Relaxed point defects in Mo3O2S4 (Cm)

Each is one defect in a periodic cell, named by the atoms that it adds and removes. Nearby atoms may have rearranged, and its site needn't be the most stable one. Unless it was free, the lattice is the bulk crystal's, which may come from another functional.

One S vacancy (Mo18O12S23, charge -2), loosely relaxed in r2SCAN+rVV10:
53
Lattice="7.1973 0 -6.2695 5.9644 4.5696 5.9056 5.2647 -9.1393 -0.1455" pbc="T T T"
O 9.956 -4.579 -5.223
O 7.237 0.002 -5.131
S 10.055 -7.572 -4.809
S 9.882 -1.53 -4.78
S 7.275 -3.07 -4.704
S 15.744 -6.097 -2.006
S 13.121 -1.542 -1.928
S 7.845 -7.586 -1.781
S 10.474 -6.089 -1.811
S 10.474 -3.066 -1.833
S 5.228 -3.009 -1.777
S 7.858 -1.48 -1.79
S 7.833 1.549 -1.766
O 13.133 -4.575 -1.517
O 10.495 0.004 -1.463
O 7.846 -4.578 -1.417
O 5.215 0.027 -1.298
Mo 14.853 -4.562 -0.404
Mo 15.011 -1.461 -0.441
Mo 12.346 3.095 -0.367
Mo 12.329 -6 -0.286
Mo 12.334 -3.126 -0.31
Mo 9.694 -1.437 -0.251
Mo 12.204 -0.018 -0.329
Mo 9.696 1.448 -0.25
Mo 6.93 -5.994 -0.198
Mo 9.515 -4.583 -0.235
Mo 4.371 -4.54 -0.23
Mo 7.05 -3.118 -0.217
Mo 6.908 0.014 -0.166
Mo 4.449 -1.458 -0.11
Mo 1.655 -0.028 -0.079
Mo 4.395 1.457 -0.074
O 13.217 -4.546 0.86
O 10.573 0.005 0.912
O 7.835 -4.595 0.978
O 5.283 -0.004 1.081
S 13.259 -1.518 1.211
S 10.538 -6.078 1.332
S 10.554 -3.056 1.302
S 10.597 3.069 1.281
S 7.77 -7.586 1.365
S 5.333 -3.18 1.433
S 7.924 -1.522 1.361
S 7.945 1.513 1.39
S 11.177 -1.5 4.081
S 8.557 -3.082 4.216
S 8.583 3.04 4.24
S 5.926 1.477 4.313
O 11.218 -4.65 4.497
O 8.543 -0.029 4.589
Mo 10.458 -3.149 5.638
Mo 7.789 1.419 5.824

One interstitial S atom (Mo18O12S25, charge -2), loosely relaxed in r2SCAN+rVV10:
55
Lattice="7.1973 0 -6.2695 5.9644 4.5696 5.9056 5.2647 -9.1393 -0.1455" pbc="T T T"
O 9.855 -4.569 -5.298
O 7.198 -0.062 -5.203
S 9.873 -7.625 -4.855
S 12.442 -6.118 -4.805
S 7.332 -3.104 -4.762
S 9.818 -1.575 -4.834
S 8.278 -4.11 -3.282
S 15.688 -6.094 -2.148
S 13.098 -1.565 -2.009
S 10.466 -6.058 -1.751
S 10.466 -3.099 -1.768
S 7.809 1.474 -1.775
S 7.904 -7.553 -1.722
S 5.339 -6.058 -1.703
S 5.32 -3.043 -1.667
S 7.854 -1.574 -1.69
O 13.117 -4.611 -1.567
O 10.464 -0.043 -1.51
O 5.253 0.022 -1.264
O 7.894 -4.583 -1.128
Mo 12.302 3.126 -0.594
Mo 14.845 -4.592 -0.486
Mo 14.986 -1.456 -0.54
Mo 12.224 0.003 -0.425
Mo 12.358 -6.036 -0.292
Mo 12.352 -3.153 -0.345
Mo 9.71 1.444 -0.326
Mo 9.722 -1.453 -0.21
Mo 4.327 -4.584 -0.149
Mo 9.598 -4.576 -0.068
Mo 4.444 -1.451 -0.094
Mo 1.668 -0.01 -0.091
Mo 6.944 -0.008 -0.109
Mo 7.083 -6.035 -0.032
Mo 7.078 -3.127 -0.013
Mo 4.448 1.444 -0.025
O 13.263 -4.586 0.817
O 10.628 0.04 0.861
S 13.253 -1.501 1.117
O 5.294 -0.023 1.114
O 7.944 -4.583 1.193
S 10.669 3.042 1.169
S 10.647 -6.108 1.397
S 10.673 -3.013 1.372
S 8.028 1.516 1.377
S 5.237 -3.075 1.493
S 7.982 -1.478 1.465
S 2.661 1.421 1.578
S 8.594 -3.078 4.167
S 5.926 1.473 4.162
S 8.624 3.109 4.186
O 11.268 -4.495 4.449
O 8.634 -0.026 4.518
Mo 10.419 -3.124 5.717
Mo 7.777 1.446 5.681

One interstitial Mo atom (Mo19O12S24, charge +4), loosely relaxed in r2SCAN+rVV10:
55
Lattice="7.1973 0 -6.2695 5.9644 4.5696 5.9056 5.2647 -9.1393 -0.1455" pbc="T T T"
Mo 11.638 -7.707 -6.342
Mo 9.009 -3.107 -6.187
O 7.255 0.021 -5.009
O 9.912 -4.622 -4.942
S 12.566 -6.102 -4.806
S 9.892 -7.678 -4.712
S 9.936 -1.448 -4.699
S 7.258 -3.115 -4.525
Mo 9.089 -4.504 -3.155
S 10.466 -6.101 -1.958
S 15.824 -6.082 -1.953
S 10.481 -3.005 -1.941
S 13.162 -1.494 -1.881
S 7.811 -7.682 -1.8
S 7.842 -1.471 -1.819
S 7.903 1.539 -1.803
S 5.198 -3.068 -1.7
O 13.16 -4.546 -1.552
O 7.881 -4.6 -1.545
O 10.538 0.034 -1.44
O 5.219 -0.018 -1.341
Mo 12.337 -5.991 -0.377
Mo 14.835 -4.584 -0.376
Mo 9.576 -4.568 -0.294
Mo 12.345 -3.144 -0.327
Mo 14.975 -1.487 -0.338
Mo 9.697 -1.415 -0.293
Mo 12.21 -0.011 -0.261
Mo 7.062 -6.047 -0.212
Mo 7.065 -3.092 -0.225
Mo 6.926 0.017 -0.217
Mo 4.421 1.43 -0.167
Mo 9.717 1.455 -0.235
Mo 12.356 3.125 -0.22
Mo 4.447 -1.444 -0.102
Mo 4.347 -4.586 -0.048
Mo 1.668 -0.01 0.004
O 13.18 -4.584 0.829
O 7.943 -4.563 0.878
O 10.552 -0.009 0.92
O 5.311 0.024 1.019
S 10.57 -6.088 1.24
S 10.551 -3.055 1.261
S 7.946 -1.494 1.334
S 13.215 -1.529 1.311
S 7.917 1.536 1.344
S 10.55 3.046 1.352
S 5.375 -3.036 1.451
S 2.711 1.543 1.506
S 11.157 -1.534 4.211
S 8.561 -3.053 4.299
S 8.537 3.011 4.325
S 5.958 1.527 4.444
O 11.193 -4.6 4.649
O 8.576 0.002 4.82

One interstitial Mo atom (Mo19O12S24, charge +2, atomic moments summing to 1.8 μB), loosely relaxed in r2SCAN+rVV10:
55
Lattice="7.1973 0 -6.2695 5.9644 4.5696 5.9056 5.2647 -9.1393 -0.1455" pbc="T T T"
Mo 9.009 -3.115 -6.214
O 9.98 -4.576 -4.98
O 7.205 -0.013 -5.045
S 12.544 -6.164 -4.8
S 9.854 -7.676 -4.732
S 9.871 -1.493 -4.685
S 7.222 -3.047 -4.623
Mo 11.523 -4.577 -3.394
S 15.758 -6.089 -2.007
S 13.136 -1.494 -1.869
S 10.415 -6.068 -1.802
S 10.441 -3.068 -1.789
S 7.846 -1.502 -1.76
S 7.832 1.507 -1.771
S 7.831 -7.65 -1.75
S 5.222 -3.042 -1.677
O 13.002 -4.562 -1.626
O 7.876 -4.564 -1.355
O 10.506 0.013 -1.438
O 5.214 -0.003 -1.291
Mo 17.572 -3.152 -0.457
Mo 14.808 -4.575 -0.429
Mo 12.303 -6.033 -0.307
Mo 12.313 -3.104 -0.284
Mo 14.981 -1.456 -0.329
Mo 12.192 0.003 -0.275
Mo 12.321 3.112 -0.303
Mo 7.084 -6.008 -0.158
Mo 9.543 -4.57 -0.151
Mo 7.083 -3.127 -0.158
Mo 9.696 -1.415 -0.23
Mo 6.915 -0.004 -0.158
Mo 9.685 1.452 -0.248
Mo 4.341 -4.569 -0.077
Mo 4.414 -1.43 -0.07
Mo 4.418 1.429 -0.082
Mo 1.648 -0.014 0.01
O 13.187 -4.577 0.791
O 10.547 0.021 0.936
O 7.91 -4.566 1.042
O 5.289 0.013 1.083
S 13.207 -1.515 1.279
S 10.538 3.064 1.296
S 10.577 -6.106 1.35
S 10.573 -3.027 1.353
S 7.958 -1.493 1.394
S 7.936 1.515 1.388
S 5.371 -2.973 1.494
S 2.685 1.505 1.549
S 11.194 -1.515 4.226
S 8.546 -3.026 4.28
S 8.537 3.033 4.32
S 5.95 1.504 4.399
O 11.196 -4.586 4.612
O 8.589 0.009 4.776

One interstitial Mo atom (Mo19O12S24, charge +3, atomic moments summing to 2.7 μB), loosely relaxed in r2SCAN+rVV10:
55
Lattice="7.1973 0 -6.2695 5.9644 4.5696 5.9056 5.2647 -9.1393 -0.1455" pbc="T T T"
Mo 11.644 -7.699 -6.358
Mo 9.017 -3.108 -6.29
O 9.894 -4.575 -5.066
O 7.247 0.011 -5.038
S 12.537 -6.09 -4.8
S 9.895 -7.655 -4.736
S 9.904 -1.491 -4.737
S 7.277 -3.097 -4.595
Mo 8.942 -4.575 -3.22
S 15.802 -6.084 -1.974
S 10.459 -6.101 -1.902
S 10.479 -3.034 -1.894
S 13.145 -1.513 -1.897
S 7.834 -7.653 -1.778
S 7.852 -1.487 -1.782
S 7.889 1.53 -1.787
S 5.234 -3.055 -1.7
O 13.152 -4.553 -1.539
O 7.873 -4.567 -1.43
O 10.524 0.011 -1.44
O 5.23 -0.002 -1.32
Mo 14.842 -4.579 -0.386
Mo 14.989 -1.47 -0.392
Mo 12.346 -5.998 -0.349
Mo 12.352 -3.148 -0.312
Mo 9.699 -1.43 -0.254
Mo 12.207 -0.01 -0.287
Mo 12.351 3.131 -0.268
Mo 7.071 -6.041 -0.164
Mo 9.575 -4.574 -0.215
Mo 7.069 -3.092 -0.168
Mo 6.931 0.015 -0.186
Mo 9.714 1.449 -0.238
Mo 4.346 -4.574 -0.081
Mo 4.449 -1.445 -0.103
Mo 4.422 1.435 -0.121
Mo 1.668 -0.011 -0.016
O 13.197 -4.582 0.84
O 10.565 -0.003 0.924
O 7.942 -4.564 0.958
O 5.308 0.012 1.048
S 10.587 -6.096 1.291
S 10.575 -3.055 1.302
S 13.239 -1.507 1.289
S 10.569 3.052 1.331
S 7.952 -1.487 1.379
S 7.937 1.534 1.366
S 5.342 -3.042 1.464
S 2.696 1.51 1.534
S 11.198 -1.524 4.212
S 8.574 -3.061 4.275
S 8.56 3.043 4.277
S 5.932 1.52 4.388
O 11.197 -4.587 4.618
O 8.598 -0.001 4.726

One interstitial Mo atom (Mo19O12S24, charge +1, atomic moments summing to 2.7 μB), loosely relaxed in r2SCAN+rVV10:
55
Lattice="7.1973 0 -6.2695 5.9644 4.5696 5.9056 5.2647 -9.1393 -0.1455" pbc="T T T"
Mo 9.014 -3.116 -6.218
O 9.993 -4.58 -4.981
O 7.207 -0.02 -5.043
S 12.553 -6.215 -4.75
S 9.854 -7.681 -4.74
S 9.875 -1.494 -4.689
S 7.226 -3.047 -4.625
Mo 11.54 -4.573 -3.441
S 15.757 -6.092 -2.01
S 13.133 -1.489 -1.872
S 10.407 -6.067 -1.814
S 10.427 -3.068 -1.797
S 7.845 -1.501 -1.753
S 7.829 1.505 -1.773
S 7.831 -7.648 -1.745
S 5.217 -3.045 -1.671
O 13.008 -4.56 -1.63
O 7.865 -4.566 -1.352
O 10.503 0.013 -1.436
O 5.213 0 -1.288
Mo 17.571 -3.157 -0.467
Mo 14.803 -4.576 -0.436
Mo 12.298 -6.032 -0.318
Mo 12.308 -3.101 -0.296
Mo 14.984 -1.459 -0.335
Mo 12.192 0.005 -0.274
Mo 12.322 3.111 -0.305
Mo 7.071 -6.015 -0.154
Mo 9.534 -4.573 -0.156
Mo 7.072 -3.121 -0.155
Mo 9.695 -1.414 -0.222
Mo 6.916 0.004 -0.151
Mo 9.684 1.454 -0.249
Mo 4.356 -4.572 -0.066
Mo 4.422 -1.427 -0.072
Mo 4.42 1.431 -0.07
Mo 1.65 -0.017 0.01
O 13.18 -4.574 0.783
O 10.552 0.029 0.939
O 7.9 -4.568 1.043
O 5.301 0.013 1.097
S 10.578 -6.1 1.35
S 10.571 -3.03 1.348
S 13.208 -1.517 1.272
S 10.537 3.067 1.291
S 7.957 -1.49 1.398
S 7.936 1.524 1.386
S 5.382 -2.929 1.535
S 2.682 1.502 1.551
S 11.187 -1.515 4.231
S 8.542 -3.028 4.273
S 8.539 3.032 4.319
S 5.953 1.502 4.398
O 11.198 -4.591 4.605
O 8.594 0.007 4.779

O in place of one Mo atom (Mo17O13S24, charge +2), loosely relaxed in r2SCAN+rVV10:
54
Lattice="7.1973 0 -6.2695 5.9644 4.5696 5.9056 5.2647 -9.1393 -0.1455" pbc="T T T"
O 9.874 -4.561 -5.175
O 7.249 0.008 -5.092
S 9.872 -7.627 -4.753
S 12.482 -6.092 -4.849
S 9.916 -1.467 -4.839
S 7.273 -3.06 -4.692
S 15.748 -6.092 -1.996
S 13.134 -1.5 -1.952
S 10.522 -3.037 -1.908
S 7.839 -7.658 -1.765
S 10.519 -6.085 -1.842
S 5.239 -3.122 -1.776
S 7.902 -1.555 -1.839
S 7.822 1.515 -1.816
O 13.151 -4.563 -1.553
O 10.507 0.018 -1.492
O 7.892 -4.628 -1.441
O 5.351 -0.233 -1.43
Mo 17.576 -3.133 -0.489
Mo 12.316 -5.968 -0.384
Mo 14.833 -4.583 -0.39
Mo 12.34 -3.11 -0.357
Mo 14.967 -1.446 -0.415
Mo 9.591 -4.54 -0.313
Mo 9.73 -1.439 -0.296
Mo 12.203 0.004 -0.339
Mo 9.679 1.436 -0.274
Mo 12.326 3.105 -0.319
Mo 7.038 -6.041 -0.216
Mo 7.081 -3.155 -0.246
Mo 4.52 -1.47 -0.193
Mo 6.886 -0.09 -0.246
Mo 4.288 -4.602 -0.148
Mo 1.625 0.022 -0.101
O 9.292 -6.982 0.548
O 13.168 -4.576 0.816
O 7.945 -4.584 0.923
O 10.565 0.002 0.883
O 5.415 -0.203 0.996
S 13.213 -1.517 1.215
S 10.598 -3.038 1.266
S 7.966 -1.549 1.306
S 7.863 1.509 1.301
S 10.559 3.026 1.305
S 10.499 -5.985 1.355
S 5.329 -3.09 1.38
S 2.641 1.578 1.58
S 11.176 -1.554 4.163
S 8.575 3.068 4.22
S 8.537 -3.066 4.256
S 5.921 1.524 4.324
O 11.163 -4.591 4.57
O 8.559 -0.008 4.628
Mo 7.779 1.453 5.832

O in place of one Mo atom (Mo17O13S24, charge -2), loosely relaxed in r2SCAN+rVV10:
54
Lattice="7.1973 0 -6.2695 5.9644 4.5696 5.9056 5.2647 -9.1393 -0.1455" pbc="T T T"
Mo 8.998 -3.084 -6.299
O 9.842 -4.54 -5.126
O 7.204 0.049 -5.108
S 12.556 -6.107 -4.862
S 9.862 -7.591 -4.754
S 7.234 -3.012 -4.688
S 9.815 -1.474 -4.736
S 7.519 -7.609 -2.045
S 15.715 -6.08 -2.014
S 10.519 -3.025 -1.874
S 13.128 -1.462 -1.945
S 10.49 -6.096 -1.806
S 7.909 -1.538 -1.762
S 7.792 1.512 -1.733
S 5.216 -3.018 -1.638
O 13.133 -4.522 -1.546
O 10.501 0.045 -1.475
O 7.871 -4.52 -1.443
O 5.422 -0.206 -1.252
Mo 17.549 -3.094 -0.502
Mo 14.82 -4.546 -0.405
Mo 14.955 -1.406 -0.401
Mo 7.059 -5.989 -0.305
Mo 12.276 -5.947 -0.321
Mo 9.579 -4.564 -0.285
Mo 12.352 -3.078 -0.34
Mo 9.754 -1.432 -0.261
Mo 12.2 0.047 -0.343
Mo 12.303 3.152 -0.344
Mo 7.092 -3.134 -0.166
Mo 9.68 1.469 -0.248
Mo 4.285 -4.555 -0.072
Mo 6.958 -0.097 -0.112
Mo 1.594 0.084 -0.135
Mo 4.527 -1.394 0.006
O 3.643 0.669 0.189
O 13.209 -4.509 0.826
O 7.946 -4.608 0.942
O 10.584 0.039 0.905
S 13.201 -1.457 1.216
O 5.602 -0.271 1.227
S 10.611 -6.04 1.285
S 10.61 -3.051 1.281
S 2.805 1.531 1.304
S 10.559 3.081 1.299
S 8.056 -1.576 1.392
S 7.912 1.54 1.373
S 5.337 -3.093 1.495
S 11.118 -1.448 4.175
S 8.517 -3.023 4.253
S 5.941 1.566 4.325
S 8.622 3.1 4.286
O 11.101 -4.555 4.545
O 8.567 0.049 4.668

O in place of one Mo atom (Mo17O13S24, charge -4), loosely relaxed in r2SCAN+rVV10:
54
Lattice="7.1973 0 -6.2695 5.9644 4.5696 5.9056 5.2647 -9.1393 -0.1455" pbc="T T T"
O 9.92 -4.603 -5.176
O 8.945 -0.674 -5.106
O 6.804 0.067 -4.965
S 12.549 -6.13 -4.861
S 10.12 -1.625 -4.752
S 9.762 -7.584 -4.744
S 7.292 -3.007 -4.717
S 15.721 -6.068 -2.015
S 13.096 -1.454 -1.964
S 10.502 -6.07 -1.901
S 10.5 -3.042 -1.888
S 7.894 -7.639 -1.787
S 5.297 -3.14 -1.805
S 7.89 -1.509 -1.843
S 7.86 1.542 -1.834
O 13.101 -4.53 -1.578
O 10.5 0.037 -1.502
O 7.918 -4.579 -1.437
O 5.276 0.015 -1.394
Mo 17.478 -3.141 -0.459
Mo 12.325 -5.992 -0.367
Mo 14.783 -4.548 -0.413
Mo 12.316 -3.084 -0.358
Mo 14.938 -1.433 -0.427
Mo 12.198 0.053 -0.355
Mo 9.593 -4.561 -0.288
Mo 9.716 -1.425 -0.296
Mo 9.673 1.464 -0.283
Mo 12.243 3.22 -0.291
Mo 7.13 -6.064 -0.2
Mo 4.35 -4.629 -0.156
Mo 7.113 -3.144 -0.243
Mo 4.563 -1.503 -0.21
Mo 6.954 0.012 -0.243
Mo 4.461 1.452 -0.155
Mo 1.909 -3.134 -0.081
O 13.154 -4.536 0.812
O 7.982 -4.557 0.943
O 10.562 0.025 0.876
O 5.351 -0.004 0.989
S 13.178 -1.457 1.199
S 10.587 -6.075 1.264
S 10.577 -3.034 1.27
S 7.959 -1.505 1.315
S 7.92 1.522 1.335
S 10.478 3.058 1.305
S 5.376 -3.11 1.39
S 2.73 1.524 1.444
S 8.487 -3.034 4.228
S 11.236 -1.613 4.196
S 8.628 3.023 4.315
S 5.969 1.631 4.371
O 8.599 -0.037 4.619
O 11.019 -4.553 4.679

O in place of one Mo atom (Mo17O13S24, charge -6), loosely relaxed in r2SCAN+rVV10:
54
Lattice="7.1973 0 -6.2695 5.9644 4.5696 5.9056 5.2647 -9.1393 -0.1455" pbc="T T T"
O 9.912 -4.645 -5.219
O 7.038 0.016 -5.169
S 12.542 -6.16 -4.937
S 9.852 -7.613 -4.82
S 7.287 -2.976 -4.771
S 10.052 -1.85 -4.651
O 9.24 -0.727 -4.02
S 15.687 -6.084 -2.051
S 13.086 -1.476 -1.975
S 10.496 -6.038 -1.902
S 10.485 -2.999 -1.857
S 7.898 -7.618 -1.826
S 5.264 -3.081 -1.79
S 7.845 -1.501 -1.788
S 7.825 1.543 -1.823
O 13.088 -4.52 -1.581
O 7.915 -4.526 -1.454
O 10.48 0.047 -1.478
O 5.246 0.034 -1.373
Mo 14.964 -1.461 -0.481
Mo 12.314 -5.973 -0.361
Mo 14.796 -4.557 -0.447
Mo 12.196 0.051 -0.363
Mo 12.278 3.178 -0.4
Mo 7.111 -6.04 -0.265
Mo 9.583 -4.529 -0.284
Mo 12.311 -3.076 -0.349
Mo 9.689 -1.397 -0.263
Mo 9.649 1.484 -0.282
Mo 4.345 -4.625 -0.199
Mo 7.084 -3.133 -0.219
Mo 4.519 -1.498 -0.164
Mo 6.917 0.033 -0.209
Mo 4.44 1.479 -0.162
O 13.173 -4.522 0.804
O 7.966 -4.563 0.94
O 10.561 0.059 0.892
O 5.294 0.021 1.015
S 13.218 -1.46 1.177
S 7.977 -7.579 1.251
S 10.567 -6.054 1.262
S 10.57 -3.014 1.284
S 10.535 3.079 1.259
S 5.359 -3.126 1.397
S 7.925 -1.488 1.351
S 7.912 1.553 1.358
S 11.242 -1.57 4.117
S 8.494 -3.063 4.174
S 5.933 1.565 4.295
S 8.567 3.085 4.338
O 11.012 -4.581 4.483
O 8.626 -0.065 4.545
Mo 10.35 -3.174 5.69
Mo 7.798 1.383 5.791

O in place of one Mo atom (Mo17O13S24, charge +1, atomic moments summing to 0.8 μB), loosely relaxed in r2SCAN+rVV10:
54
Lattice="7.1973 0 -6.2695 5.9644 4.5696 5.9056 5.2647 -9.1393 -0.1455" pbc="T T T"
O 9.868 -4.565 -5.17
O 7.237 0.007 -5.098
S 12.484 -6.099 -4.854
S 9.87 -7.626 -4.757
S 9.903 -1.463 -4.831
S 7.268 -3.056 -4.692
S 15.741 -6.095 -2.002
S 13.127 -1.5 -1.95
S 10.552 -6.004 -1.928
S 10.515 -3.022 -1.891
S 7.81 -7.661 -1.781
S 5.243 -3.108 -1.757
S 7.896 -1.553 -1.812
S 7.823 1.495 -1.8
O 13.149 -4.557 -1.554
O 10.503 0.013 -1.48
O 7.892 -4.63 -1.446
O 5.343 -0.197 -1.376
Mo 17.569 -3.131 -0.497
Mo 12.32 -5.989 -0.369
Mo 14.829 -4.576 -0.398
Mo 12.343 -3.11 -0.353
Mo 14.963 -1.446 -0.416
Mo 9.605 -4.564 -0.324
Mo 9.726 -1.442 -0.274
Mo 12.202 0.005 -0.335
Mo 9.683 1.439 -0.264
Mo 12.318 3.106 -0.325
Mo 7.023 -6.044 -0.234
Mo 7.085 -3.164 -0.227
Mo 4.538 -1.46 -0.157
Mo 6.905 -0.071 -0.215
Mo 4.284 -4.599 -0.141
Mo 1.816 -3.116 -0.068
Mo 1.612 0.013 -0.11
O 9.259 -6.967 0.435
O 13.189 -4.564 0.816
O 7.951 -4.611 0.919
O 10.571 0.004 0.895
O 5.394 -0.205 1.033
S 13.211 -1.515 1.217
S 10.572 -6.052 1.277
S 10.592 -3.061 1.269
S 7.965 -1.557 1.334
S 7.893 1.501 1.331
S 10.559 3.037 1.303
S 5.331 -3.104 1.401
S 2.658 1.572 1.52
S 11.155 -1.542 4.155
S 8.586 3.071 4.235
S 8.531 -3.064 4.251
S 5.923 1.523 4.326
O 11.148 -4.593 4.562
O 8.557 -0.006 4.631

O in place of one Mo atom (Mo17O13S24, charge -1, atomic moments summing to 0.8 μB), loosely relaxed in r2SCAN+rVV10:
54
Lattice="7.1973 0 -6.2695 5.9644 4.5696 5.9056 5.2647 -9.1393 -0.1455" pbc="T T T"
Mo 8.995 -3.091 -6.3
O 9.846 -4.541 -5.129
O 7.195 0.034 -5.096
S 9.862 -7.599 -4.756
S 12.546 -6.11 -4.845
S 7.231 -3.016 -4.691
S 9.814 -1.484 -4.731
S 7.633 -7.533 -1.965
S 15.717 -6.082 -2.021
S 10.514 -3.024 -1.873
S 13.13 -1.465 -1.948
S 10.519 -6.069 -1.843
S 7.902 -1.541 -1.766
S 7.794 1.512 -1.745
O 13.139 -4.521 -1.551
S 5.213 -3.026 -1.64
O 10.499 0.042 -1.478
O 7.872 -4.528 -1.429
O 5.411 -0.211 -1.264
Mo 17.555 -3.099 -0.494
Mo 14.821 -4.551 -0.408
Mo 14.955 -1.409 -0.402
Mo 7.053 -5.986 -0.277
Mo 12.279 -5.943 -0.341
Mo 9.584 -4.56 -0.278
Mo 12.352 -3.079 -0.345
Mo 9.749 -1.428 -0.263
Mo 12.197 0.043 -0.345
Mo 9.678 1.467 -0.255
Mo 12.304 3.148 -0.348
Mo 7.091 -3.133 -0.164
Mo 4.285 -4.561 -0.072
Mo 6.945 -0.093 -0.123
Mo 1.584 0.069 -0.097
Mo 4.521 -1.401 -0.004
O 3.618 0.67 0.164
O 13.203 -4.516 0.821
O 7.957 -4.596 0.95
O 10.581 0.039 0.901
S 13.201 -1.461 1.214
O 5.583 -0.259 1.21
S 10.594 -6.034 1.275
S 10.612 -3.04 1.277
S 2.805 1.515 1.329
S 10.558 3.073 1.296
S 8.045 -1.565 1.388
S 7.904 1.546 1.361
S 5.334 -3.09 1.493
S 11.11 -1.46 4.176
S 8.522 -3.026 4.255
S 5.937 1.561 4.322
S 8.609 3.098 4.29
O 11.128 -4.55 4.545
O 8.566 0.045 4.67

O in place of one Mo atom (Mo17O13S24, charge -3, atomic moments summing to 0.8 μB), loosely relaxed in r2SCAN+rVV10:
54
Lattice="7.1973 0 -6.2695 5.9644 4.5696 5.9056 5.2647 -9.1393 -0.1455" pbc="T T T"
Mo 8.998 -3.08 -6.299
O 9.833 -4.539 -5.126
O 7.2 0.057 -5.106
S 12.534 -6.097 -4.854
S 9.854 -7.588 -4.752
S 7.237 -3.012 -4.689
S 9.827 -1.461 -4.74
S 7.506 -7.589 -2.041
S 15.722 -6.076 -2.008
S 10.518 -3.053 -1.869
S 13.123 -1.47 -1.946
S 10.487 -6.127 -1.805
S 7.916 -1.542 -1.774
S 7.819 1.516 -1.741
S 5.221 -3.011 -1.64
S 2.666 -1.451 -1.611
O 13.131 -4.54 -1.542
O 10.504 0.033 -1.475
O 7.878 -4.522 -1.449
O 5.418 -0.178 -1.243
Mo 17.539 -3.087 -0.501
Mo 14.815 -4.547 -0.4
Mo 14.947 -1.406 -0.401
Mo 7.019 -5.977 -0.31
Mo 12.294 -5.99 -0.312
Mo 9.571 -4.593 -0.287
Mo 12.351 -3.093 -0.339
Mo 9.753 -1.449 -0.262
Mo 12.202 0.041 -0.345
Mo 12.308 3.156 -0.342
Mo 7.099 -3.133 -0.17
Mo 9.691 1.465 -0.246
Mo 4.276 -4.551 -0.074
Mo 7.004 -0.082 -0.118
Mo 1.593 0.098 -0.13
Mo 4.559 -1.372 0.001
O 3.629 0.688 0.184
O 13.206 -4.522 0.832
O 7.942 -4.609 0.941
O 10.589 0.026 0.905
S 8.066 -7.573 1.145
S 13.194 -1.462 1.215
O 5.603 -0.251 1.216
S 10.604 -6.061 1.306
S 10.607 -3.079 1.274
S 10.567 3.083 1.3
S 8.061 -1.579 1.398
S 7.936 1.54 1.384
S 5.342 -3.087 1.489
S 11.086 -1.437 4.161
S 8.507 -3.029 4.256
S 5.943 1.569 4.325
O 11.098 -4.546 4.549
O 8.556 0.051 4.667

O in place of one Mo atom (Mo17O13S24, charge -5, atomic moments summing to 0.8 μB), loosely relaxed in r2SCAN+rVV10:
54
Lattice="7.1973 0 -6.2695 5.9644 4.5696 5.9056 5.2647 -9.1393 -0.1455" pbc="T T T"
O 9.901 -4.632 -5.22
O 7.026 0.011 -5.164
S 12.543 -6.158 -4.931
S 9.845 -7.613 -4.808
S 7.281 -2.977 -4.77
S 10.036 -1.827 -4.66
O 9.224 -0.684 -4.069
S 15.683 -6.089 -2.052
S 13.093 -1.477 -1.972
S 10.511 -6.04 -1.904
S 10.494 -3.008 -1.863
S 7.913 -7.591 -1.839
S 5.258 -3.083 -1.777
S 7.851 -1.505 -1.793
S 7.83 1.532 -1.817
O 13.096 -4.525 -1.58
O 7.92 -4.526 -1.454
O 10.481 0.035 -1.483
O 5.245 0.018 -1.369
Mo 14.964 -1.458 -0.474
Mo 12.323 -5.978 -0.359
Mo 14.798 -4.556 -0.444
Mo 12.194 0.047 -0.366
Mo 12.273 3.18 -0.399
Mo 7.13 -6.033 -0.266
Mo 9.59 -4.534 -0.287
Mo 12.319 -3.079 -0.35
Mo 9.697 -1.41 -0.269
Mo 9.661 1.471 -0.283
Mo 4.335 -4.624 -0.189
Mo 7.092 -3.13 -0.221
Mo 4.496 -1.484 -0.159
Mo 6.919 0.019 -0.207
Mo 4.449 1.483 -0.165
O 13.177 -4.525 0.807
O 7.971 -4.56 0.933
O 10.564 0.046 0.889
O 5.291 0.018 1.015
S 7.976 -7.568 1.241
S 13.215 -1.459 1.178
S 10.579 -6.055 1.263
S 10.577 -3.022 1.282
S 7.933 -1.495 1.348
S 10.533 3.071 1.26
S 5.359 -3.121 1.393
S 7.918 1.543 1.353
S 11.235 -1.578 4.132
S 8.49 -3.061 4.179
S 5.926 1.566 4.29
S 8.555 3.093 4.352
O 10.994 -4.574 4.492
O 8.618 -0.058 4.557
Mo 10.338 -3.186 5.701
Mo 7.794 1.395 5.785

S in place of one Mo atom (Mo17O12S25, charge -4), loosely relaxed in r2SCAN+rVV10:
54
Lattice="7.1973 0 -6.2695 5.9644 4.5696 5.9056 5.2647 -9.1393 -0.1455" pbc="T T T"
O 9.869 -4.547 -5.157
O 7.178 -0.001 -5.079
S 12.513 -6.093 -4.858
S 9.904 -1.503 -4.809
S 9.867 -7.591 -4.749
S 7.246 -3.017 -4.7
S 7.634 -7.696 -1.989
S 15.707 -6.065 -2.011
S 13.145 -1.459 -1.953
S 10.572 -2.971 -1.943
S 10.436 -6.054 -1.782
S 5.265 -3.116 -1.752
S 7.919 -1.56 -1.804
S 7.789 1.509 -1.757
O 13.14 -4.511 -1.553
O 10.505 0.047 -1.487
O 7.86 -4.646 -1.431
O 5.331 -0.198 -1.352
Mo 17.563 -3.123 -0.485
Mo 14.818 -4.527 -0.405
Mo 14.975 -1.414 -0.418
Mo 12.204 0.052 -0.351
Mo 12.327 -5.966 -0.337
Mo 9.622 -4.344 -0.277
Mo 12.356 -3.056 -0.342
Mo 9.778 -1.447 -0.273
Mo 9.671 1.467 -0.265
Mo 12.294 3.137 -0.344
S 9.138 -7.371 -0.245
Mo 7.086 -6.079 -0.204
Mo 7.095 -3.194 -0.206
Mo 6.918 -0.091 -0.195
Mo 4.308 -4.579 -0.121
Mo 4.517 -1.51 -0.132
Mo 1.609 -0.03 -0.061
O 13.205 -4.511 0.829
O 10.583 0.047 0.897
O 7.935 -4.64 0.973
O 5.395 -0.198 1.043
S 10.508 -6.063 1.187
S 13.228 -1.446 1.211
S 10.658 -2.983 1.345
S 8 -1.561 1.35
S 7.879 1.503 1.332
S 10.539 3.074 1.289
S 5.36 -3.114 1.443
S 2.495 1.428 1.678
S 8.543 -3.028 4.243
S 11.19 -1.523 4.206
S 5.919 1.561 4.306
S 8.595 3.069 4.264
O 11.134 -4.568 4.558
O 8.572 0.013 4.631
Mo 7.768 1.46 5.84
